Relaxed structures: Cmc21 ZrGeTe4(010) on Fd-3m Si(110)

3 cells of ZrGeTe4(010) on 6 of Si(110), with [100] along [1-1-4]; the film is strained by −2.1% and −3.9% in the plane and +3.1% along its normal. The learned potential PET-MAD placed the film on the substrate, for up to three pairs of terminations. DFT then relaxed up to 6 Å on each side of the interface, with the rest of the substrate held and the rest of the film rigid, and the same atoms of each slab alone.

The interface (18 Ge, 12 H, 144 Si, 72 Te and 18 Zr atoms), relaxed in r2SCAN+rVV10:
264
Lattice="3.8403 10.862 0 -11.5209 0 0 0 0 61.44" pbc="T T F"
H -7.673 2.223 6.52
H -3.832 2.223 6.52
H 0.008 2.223 6.52
H -9.589 4.58 6.52
H -5.749 4.58 6.52
H -1.909 4.58 6.52
H -7.673 7.654 6.52
H -3.832 7.654 6.52
H 0.008 7.654 6.52
H -5.749 10.011 6.52
H -1.909 10.011 6.52
H 1.932 10.011 6.52
Si -9.593 0.02 7.736
Si -5.753 0.02 7.736
Si -1.913 0.02 7.736
Si -7.672 1.355 7.737
Si -3.832 1.355 7.737
Si 0.008 1.355 7.737
Si -5.753 5.451 7.736
Si -1.913 5.451 7.736
Si 1.927 5.451 7.736
Si -7.672 6.786 7.737
Si -3.832 6.786 7.737
Si 0.008 6.786 7.737
Si -7.675 2.723 9.636
Si -3.835 2.723 9.636
Si 0.006 2.723 9.636
Si -9.594 4.077 9.635
Si -5.754 4.077 9.635
Si -1.914 4.077 9.635
Si -7.675 8.154 9.636
Si -3.835 8.154 9.636
Si 0.006 8.154 9.636
Si -5.754 9.508 9.635
Si -1.914 9.508 9.635
Si 1.927 9.508 9.635
Si -9.599 0.004 11.55
Si -5.758 0.004 11.55
Si -1.918 0.004 11.55
Si -7.677 1.359 11.549
Si -3.836 1.359 11.549
Si 0.004 1.359 11.549
Si -5.758 5.435 11.55
Si -1.918 5.435 11.55
Si 1.922 5.435 11.55
Si -7.677 6.79 11.549
Si -3.836 6.79 11.549
Si 0.004 6.79 11.549
Si -7.681 2.716 13.463
Si -3.84 2.716 13.463
Si 0 2.716 13.463
Si -9.601 4.073 13.463
Si -5.76 4.073 13.463
Si -1.92 4.073 13.463
Si -7.681 8.146 13.463
Si -3.84 8.146 13.463
Si 0 8.146 13.463
Si -5.76 9.504 13.463
Si -1.92 9.504 13.463
Si 1.92 9.504 13.463
Si -9.601 0 15.383
Si -5.76 0 15.383
Si -1.92 0 15.383
Si -7.681 1.358 15.383
Si -3.84 1.358 15.383
Si 0 1.358 15.383
Si -5.76 5.431 15.383
Si -1.92 5.431 15.383
Si 1.92 5.431 15.383
Si -7.681 6.789 15.383
Si -3.84 6.789 15.383
Si 0 6.789 15.383
Si -7.681 2.716 17.303
Si -3.84 2.716 17.303
Si 0 2.716 17.303
Si -9.601 4.073 17.303
Si -5.76 4.073 17.303
Si -1.92 4.073 17.303
Si -7.681 8.146 17.303
Si -3.84 8.146 17.303
Si 0 8.146 17.303
Si -5.76 9.504 17.303
Si -1.92 9.504 17.303
Si 1.92 9.504 17.303
Si -9.601 0 19.224
Si -5.76 0 19.224
Si -1.92 0 19.224
Si -7.681 1.358 19.224
Si -3.84 1.358 19.224
Si 0 1.358 19.224
Si -5.76 5.431 19.224
Si -1.92 5.431 19.224
Si 1.92 5.431 19.224
Si -7.681 6.789 19.224
Si -3.84 6.789 19.224
Si 0 6.789 19.224
Si -7.681 2.716 21.144
Si -3.84 2.716 21.144
Si 0 2.716 21.144
Si -9.601 4.073 21.144
Si -5.76 4.073 21.144
Si -1.92 4.073 21.144
Si -7.681 8.146 21.144
Si -3.84 8.146 21.144
Si 0 8.146 21.144
Si -5.76 9.504 21.144
Si -1.92 9.504 21.144
Si 1.92 9.504 21.144
Si -9.601 0 23.064
Si -5.76 0 23.064
Si -1.92 0 23.064
Si -7.681 1.358 23.064
Si -3.84 1.358 23.064
Si 0 1.358 23.064
Si -5.76 5.431 23.064
Si -1.92 5.431 23.064
Si 1.92 5.431 23.064
Si -7.681 6.789 23.064
Si -3.84 6.789 23.064
Si 0 6.789 23.064
Si -7.656 2.806 24.878
Si -5.809 9.414 24.87
Si -0.03 2.743 25
Si -9.608 4.122 25.024
Si -5.714 4.089 24.988
Si -1.932 4.1 25.02
Si -7.74 8.137 24.979
Si -3.838 8.126 24.995
Si -0.003 8.129 24.982
Si -1.905 9.489 25.029
Si 1.879 9.528 25.032
Si -3.821 2.668 25.094
Si -9.693 0.116 26.55
Si -7.677 1.198 26.525
Si -0.133 1.344 26.923
Si -5.813 5.444 26.916
Si -9.558 5.544 26.942
Si -3.812 6.7 26.884
Si -0.002 6.813 26.944
Si -1.875 5.367 27.015
Si -7.634 6.915 26.983
Si -1.91 10.809 27.017
Si -3.833 1.338 27.144
Si 1.844 10.703 27.1
Si -7.954 2.488 28.339
Si -0.21 3.132 28.397
Si -5.593 9.737 28.417
Si -5.964 3.762 28.57
Si 0.232 8.49 28.563
Si -9.654 4.043 28.701
Si -3.857 8.215 28.652
Si -7.506 8.43 28.838
Si -3.845 2.905 29.015
Si -1.874 9.453 29.038
Si -1.995 4.385 29.177
Si 2.05 9.743 29.327
Te -8.911 0.763 30.109
Te -5.536 7.405 30.503
Te -7.182 4.278 30.714
Te -1.772 10.197 31.569
Te -4.128 2.81 31.73
Te -2.893 6.595 32.078
Te -9.82 3.002 32.343
Te -7.171 10.153 32.325
Te -8.449 6.679 32.372
Zr -6.879 1.926 32.516
Zr -5.47 5.488 32.732
Zr -4.329 9.062 32.708
Te -2.466 0.348 33.995
Te -1.179 3.978 34.017
Te 0.101 7.62 34.013
Ge -10.668 1.231 34.122
Ge -9.339 4.877 34.147
Ge -8.079 8.511 34.219
Te -8.178 0.381 34.657
Ge -4.887 1.188 34.726
Te -6.91 3.903 34.728
Ge -2.334 8.429 34.735
Ge -3.573 4.808 34.758
Te -5.644 7.581 34.856
Zr -1.085 1.89 36.076
Zr 0.21 5.534 36.078
Zr 1.48 9.162 36.106
Te -3.919 2.892 36.585
Te -2.639 6.513 36.585
Te -1.359 10.133 36.585
Te -10.003 3.025 36.929
Te -8.723 6.645 36.929
Te -7.443 10.266 36.929
Te -2.009 0.202 38.294
Te -0.728 3.823 38.294
Te 0.552 7.443 38.294
Te -7.124 2.019 38.929
Te -5.843 5.639 38.929
Te -4.563 9.26 38.929
Te -4.882 1.202 40.295
Te -3.602 4.822 40.295
Te -2.322 8.443 40.295
Te -10.316 1.09 40.646
Te -9.036 4.711 40.646
Te -7.755 8.331 40.646
Zr -7.478 0.099 41.162
Zr -6.197 3.72 41.162
Zr -4.917 7.341 41.162
Te -1.86 2.177 42.355
Ge -10.028 3.019 42.45
Te -0.58 5.797 42.355
Ge -8.748 6.64 42.45
Te 0.7 9.418 42.355
Ge -7.468 10.261 42.45
Te -7.614 2.178 43.248
Ge -4.271 3.008 43.157
Te -6.334 5.799 43.248
Ge -2.991 6.628 43.157
Te -5.054 9.42 43.248
Ge -1.711 10.249 43.157
Zr -1.719 0.099 44.44
Zr -0.439 3.719 44.44
Zr 0.841 7.34 44.44
Te -4.559 1.082 44.963
Te -3.279 4.702 44.963
Te -1.999 8.323 44.963
Te -10.643 1.214 45.307
Te -9.363 4.835 45.307
Te -8.083 8.456 45.307
Te -1.369 2.012 46.672
Te -0.088 5.633 46.672
Te 1.192 9.254 46.672
Te -7.763 0.208 47.307
Te -6.483 3.829 47.307
Te -5.203 7.45 47.307
Te -4.242 3.012 48.673
Te -2.962 6.633 48.673
Te -1.682 10.254 48.673
Te -9.675 2.9 49.023
Te -8.395 6.521 49.023
Te -7.115 10.142 49.023
Zr -6.838 1.91 49.54
Zr -5.557 5.53 49.54
Zr -4.277 9.151 49.54
Te -2.518 0.379 50.712
Te -1.238 3.999 50.712
Te 0.042 7.62 50.712
Ge -10.685 1.223 50.806
Ge -9.405 4.844 50.806
Ge -8.125 8.465 50.806
Ge -4.922 1.22 51.529
Ge -3.642 4.841 51.529
Ge -2.361 8.462 51.529
Te -8.279 0.381 51.608
Te -6.999 4.002 51.608
Te -5.719 7.622 51.608
Zr -1.07 1.899 52.786
Zr 0.211 5.52 52.786
Zr 1.491 9.141 52.786
Te -3.95 2.911 53.333
Te -2.67 6.531 53.333
Te -1.39 10.152 53.333
Te -9.989 3.015 53.684
Te -8.709 6.636 53.684
Te -7.429 10.256 53.684
Te -2.042 0.209 54.962
Te -0.762 3.83 54.962
Te 0.518 7.451 54.962

The strained slab of Cmc21 ZrGeTe4(010) alone (18 Ge, 72 Te and 18 Zr atoms), relaxed in r2SCAN+rVV10:
108
Lattice="3.8403 10.862 0 -11.5209 0 0 0 0 38.4" pbc="T T F"
Te -7.799 0.185 7.017
Te -6.519 3.806 7.017
Te -5.239 7.426 7.017
Te -4.248 2.994 8.306
Te -2.968 6.615 8.306
Te -1.688 10.236 8.306
Te -9.705 2.891 8.657
Te -8.425 6.511 8.657
Te -7.145 10.132 8.657
Zr -6.84 1.877 9.214
Zr -5.56 5.498 9.214
Zr -4.279 9.119 9.214
Te -2.507 0.355 10.387
Te -1.227 3.976 10.387
Te 0.053 7.597 10.387
Ge -10.681 1.2 10.464
Ge -9.401 4.821 10.464
Ge -8.121 8.441 10.464
Ge -4.917 1.19 11.184
Ge -3.637 4.81 11.184
Ge -2.357 8.431 11.184
Te -8.279 0.355 11.286
Te -6.999 3.976 11.286
Te -5.719 7.597 11.286
Zr -1.085 1.885 12.461
Zr 0.195 5.506 12.461
Zr 1.476 9.127 12.461
Te -3.927 2.875 12.98
Te -2.647 6.496 12.98
Te -1.367 10.116 12.98
Te -10.011 3.008 13.324
Te -8.731 6.628 13.324
Te -7.451 10.249 13.324
Te -2.017 0.185 14.689
Te -0.737 3.805 14.689
Te 0.543 7.426 14.689
Te -7.132 2.002 15.324
Te -5.852 5.622 15.324
Te -4.572 9.243 15.324
Te -4.891 1.185 16.69
Te -3.61 4.805 16.69
Te -2.33 8.426 16.69
Te -10.324 1.073 17.04
Te -9.044 4.693 17.04
Te -7.764 8.314 17.04
Zr -7.486 0.082 17.557
Zr -6.206 3.703 17.557
Zr -4.926 7.324 17.557
Te -1.869 2.16 18.75
Ge -10.037 3.002 18.845
Te -0.589 5.78 18.75
Ge -8.757 6.623 18.845
Te 0.691 9.401 18.75
Ge -7.476 10.243 18.845
Te -7.623 2.161 19.643
Ge -4.28 2.99 19.552
Te -6.343 5.782 19.643
Ge -3 6.611 19.552
Te -5.063 9.402 19.643
Ge -1.72 10.232 19.552
Zr -1.728 0.081 20.835
Zr -0.448 3.702 20.835
Zr 0.832 7.323 20.835
Te -4.567 1.065 21.358
Te -3.287 4.685 21.358
Te -2.007 8.306 21.358
Te -10.651 1.197 21.702
Te -9.371 4.818 21.702
Te -8.091 8.439 21.702
Te -1.377 1.995 23.067
Te -0.097 5.616 23.067
Te 1.183 9.236 23.067
Te -7.772 0.191 23.702
Te -6.492 3.812 23.702
Te -5.212 7.433 23.702
Te -4.25 2.995 25.068
Te -2.97 6.616 25.068
Te -1.69 10.236 25.068
Te -9.684 2.883 25.419
Te -8.404 6.504 25.419
Te -7.124 10.124 25.419
Zr -6.846 1.892 25.935
Zr -5.566 5.513 25.935
Zr -4.286 9.134 25.935
Te -2.527 0.361 27.107
Te -1.247 3.982 27.107
Te 0.034 7.603 27.107
Ge -10.694 1.206 27.201
Ge -9.414 4.827 27.201
Ge -8.133 8.447 27.201
Ge -4.93 1.203 27.924
Ge -3.65 4.824 27.924
Ge -2.37 8.445 27.924
Te -8.287 0.364 28.003
Te -7.007 3.985 28.003
Te -5.727 7.605 28.003
Zr -1.078 1.882 29.181
Zr 0.202 5.503 29.181
Zr 1.482 9.123 29.181
Te -3.959 2.893 29.728
Te -2.678 6.514 29.728
Te -1.398 10.135 29.728
Te -9.998 2.998 30.079
Te -8.718 6.619 30.079
Te -7.438 10.239 30.079
Te -2.05 0.192 31.357
Te -0.77 3.813 31.357
Te 0.51 7.434 31.357
